Relaxed point defects in Cs4Nb4Mo3O14 (P-6)

Each is one defect in a periodic cell, named by the atoms that it adds and removes. Nearby atoms may have rearranged, and its site needn't be the most stable one. Unless it was free, the lattice is the bulk crystal's, which may come from another functional.

One interstitial H atom (Cs12HMo9Nb12O42, charge +1), loosely relaxed in HSE06:
76
Lattice="7.6833 0 -7.4402 -3.8416 6.6539 -7.4402 3.8416 6.6539 7.4402" pbc="T T T"
Cs 3.853 6.64 -11.15
O 6.093 4.172 -8.657
O 3.258 5.068 -8.68
O 0.56 5.97 -8.661
O 5.517 6.949 -8.683
O 2.752 7.956 -8.687
O 4.889 9.832 -8.665
H 5.536 2.533 -7.36
Mo 7.183 2.88 -7.425
Nb 4.357 3.855 -7.423
Mo 1.625 4.746 -7.433
Mo -1.081 5.696 -7.435
Mo 6.603 5.713 -7.431
Nb 3.841 6.673 -7.433
Nb 1.099 7.587 -7.435
Nb 6.022 8.565 -7.437
Mo 3.285 9.522 -7.437
Mo 5.474 11.377 -7.435
Nb 7.685 13.288 -7.432
O 6.635 1.272 -6.169
O 1.045 3.182 -6.208
O 6.099 4.194 -6.187
O 3.253 5.075 -6.18
O 0.558 5.971 -6.208
O 8.25 5.978 -6.213
O -2.172 6.943 -6.19
O 5.517 6.955 -6.186
O 2.752 7.96 -6.185
O 0 8.87 -6.16
O 7.686 8.87 -6.16
O 4.891 9.831 -6.209
O 2.224 10.806 -6.209
O 7.104 11.704 -6.188
O 3.813 2.207 -6.14
Cs 5.819 2.994 -3.703
Cs 2.153 3.541 -3.718
Cs 3.839 6.659 -3.704
Cs 7.369 6.739 -3.729
Cs -0.296 6.757 -3.717
Cs 1.985 9.669 -3.714
Cs 5.993 10.188 -3.72
O 3.842 2.213 -1.276
O -0.001 8.87 -1.277
O 7.673 8.866 -1.262
O 1.665 0.289 -1.24
O 1.057 3.178 -1.216
O 6.067 4.153 -1.226
O 3.261 5.064 -1.247
O 0.561 5.973 -1.22
O 8.241 5.958 -1.223
O 5.513 6.946 -1.241
O 10.462 7.945 -1.237
O 2.755 7.954 -1.246
O 4.894 9.836 -1.218
O 2.233 10.809 -1.224
O -0.582 11.709 -1.244
Nb 2.197 1.902 0.004
Nb 4.404 3.81 0.002
Mo 1.646 4.747 0.003
Mo 6.594 5.686 0.005
Nb 3.842 6.656 0.004
Nb 8.754 7.522 0.015
Nb 1.101 7.592 0.001
Nb 6.014 8.56 0.01
Mo 3.288 9.521 0.003
Nb 0.567 10.458 0.002
O 1.064 3.181 1.229
O 8.238 5.949 1.238
O 2.231 10.806 1.229
O 3.261 5.062 1.252
O 5.509 6.943 1.253
O 2.752 7.955 1.251
Cs 2.164 3.536 3.734
Cs 3.83 6.654 3.712
Cs 7.358 6.736 3.74
Cs 1.974 9.669 3.717

One interstitial H atom (Cs12HMo9Nb12O42, atomic moments summing to 1 μB), loosely relaxed in HSE06:
76
Lattice="7.6833 0 -7.4402 -3.8416 6.6539 -7.4402 3.8416 6.6539 7.4402" pbc="T T T"
Nb 3.841 6.658 -14.871
Cs 3.848 6.648 -11.163
O 6.064 4.18 -8.67
O 3.242 5.07 -8.692
O 0.555 5.971 -8.663
O 5.513 6.949 -8.685
O 2.757 7.951 -8.687
O 4.892 9.83 -8.664
H 5.475 2.526 -7.419
Mo 7.274 2.897 -7.432
Nb 4.34 3.833 -7.432
Mo 1.618 4.746 -7.433
Mo -1.085 5.698 -7.431
Mo 6.603 5.7 -7.433
Nb 3.843 6.66 -7.435
Nb 1.105 7.583 -7.433
Nb 6.021 8.559 -7.433
Mo 3.291 9.518 -7.435
Mo 5.473 11.384 -7.432
O 6.606 1.275 -6.173
O 1.028 3.184 -6.205
O 6.062 4.186 -6.192
O 3.241 5.074 -6.176
O 0.557 5.972 -6.201
O 8.253 5.972 -6.21
O -2.17 6.944 -6.184
O 5.511 6.948 -6.183
O 2.759 7.952 -6.182
O 0.025 8.867 -6.15
O 7.68 8.871 -6.154
O 4.891 9.83 -6.203
O 2.234 10.802 -6.204
O 7.098 11.716 -6.181
O 3.765 2.202 -6.141
Cs 5.837 2.997 -3.736
Cs 2.189 3.538 -3.739
Cs -0.306 6.745 -3.704
Cs 3.845 6.66 -3.708
Cs 7.37 6.74 -3.733
Cs 1.991 9.659 -3.713
Cs 6.005 10.183 -3.713
O 3.866 2.21 -1.277
O -0.003 8.873 -1.271
O 7.612 8.859 -1.282
O 1.671 0.288 -1.239
O 1.131 3.193 -1.243
O 6.076 4.148 -1.229
O 3.283 5.069 -1.25
O 0.568 5.971 -1.219
O 8.235 5.951 -1.231
O 5.501 6.939 -1.246
O 10.445 7.932 -1.248
O 2.746 7.954 -1.245
O 4.869 9.839 -1.223
O 2.22 10.81 -1.221
O -0.585 11.718 -1.241
Nb 2.217 1.902 0.007
Nb 4.417 3.809 0.004
Mo 1.672 4.752 0.006
Mo 6.595 5.686 0.005
Nb 3.839 6.657 0.007
Nb 8.731 7.541 0.009
Nb 1.096 7.586 0.006
Nb 5.986 8.558 0.006
Mo 3.273 9.522 0.008
Nb 0.557 10.467 0.009
O 8.232 5.949 1.245
O 2.221 10.808 1.24
O 1.133 3.196 1.258
O 3.284 5.067 1.261
O 5.502 6.939 1.257
O 2.746 7.955 1.258
Cs 3.838 6.666 3.732
Cs 7.369 6.762 3.737
Cs 2.203 3.535 3.753
Cs 1.97 9.657 3.751

One interstitial H atom (Cs12HMo9Nb12O42, charge -1), loosely relaxed in HSE06:
76
Lattice="7.6833 0 -7.4402 -3.8416 6.6539 -7.4402 3.8416 6.6539 7.4402" pbc="T T T"
Cs 3.912 6.694 -11.174
O 6.073 4.138 -8.657
O 3.266 5.042 -8.728
O 0.549 5.961 -8.706
O 5.516 6.928 -8.713
O 2.753 7.932 -8.74
O 4.904 9.832 -8.706
Mo 1.624 4.73 -7.479
Mo -1.091 5.687 -7.463
Nb 3.836 6.639 -7.477
Nb 1.091 7.571 -7.486
Nb 6.01 8.555 -7.464
Mo 3.284 9.509 -7.494
Mo 5.467 11.388 -7.453
Mo 7.123 2.861 -7.417
Nb 4.396 3.801 -7.449
Mo 6.594 5.689 -7.443
Nb 7.672 13.301 -7.43
O 1.042 3.171 -6.251
O 2.232 10.779 -6.274
O 6.582 1.286 -6.172
O 3.81 2.206 -6.182
O 6.053 4.153 -6.194
O 3.239 5.047 -6.218
O 0.558 5.96 -6.244
O 8.243 5.971 -6.225
O -2.167 6.931 -6.188
O 5.496 6.943 -6.207
O 2.747 7.928 -6.245
O 0.011 8.854 -6.199
O 7.676 8.866 -6.18
O 4.871 9.823 -6.238
O 7.099 11.7 -6.186
Cs 3.888 6.426 -3.757
Cs 2.375 9.501 -3.763
Cs 5.997 10.241 -3.759
Cs 5.739 2.861 -3.739
Cs 2.14 3.335 -3.733
Cs 7.398 6.749 -3.735
Cs -0.197 6.871 -3.746
Cs 9.558 9.816 -3.726
Cs -1.385 10.275 -3.737
H 1.022 11.517 -3.747
O 3.819 2.205 -1.304
O 6.062 4.142 -1.286
O 3.239 5.037 -1.291
O 5.502 6.935 -1.302
O 2.737 7.928 -1.283
O -0.011 8.859 -1.292
O 7.688 8.862 -1.299
O 4.879 9.828 -1.275
O 1.644 0.297 -1.242
O 1.028 3.167 -1.226
O 0.539 5.954 -1.245
O 8.249 5.971 -1.248
O 10.421 7.962 -1.222
O 2.225 10.79 -1.245
O -0.601 11.727 -1.235
Nb 2.169 1.899 0
Nb 4.399 3.802 -0.034
Mo 1.625 4.731 -0.018
Mo 6.59 5.684 -0.042
Nb 3.829 6.64 -0.043
Nb 1.087 7.576 -0.025
Nb 8.769 7.576 0.002
Nb 6.005 8.549 -0.044
Mo 3.278 9.51 -0.036
Nb 0.557 10.462 -0.025
O 1.058 3.181 1.239
O 3.248 5.061 1.196
O 8.221 5.957 1.21
O 5.491 6.941 1.194
O 2.741 7.953 1.205
O 2.23 10.793 1.202
Cs 7.054 6.416 3.694
Cs 3.616 6.884 3.708
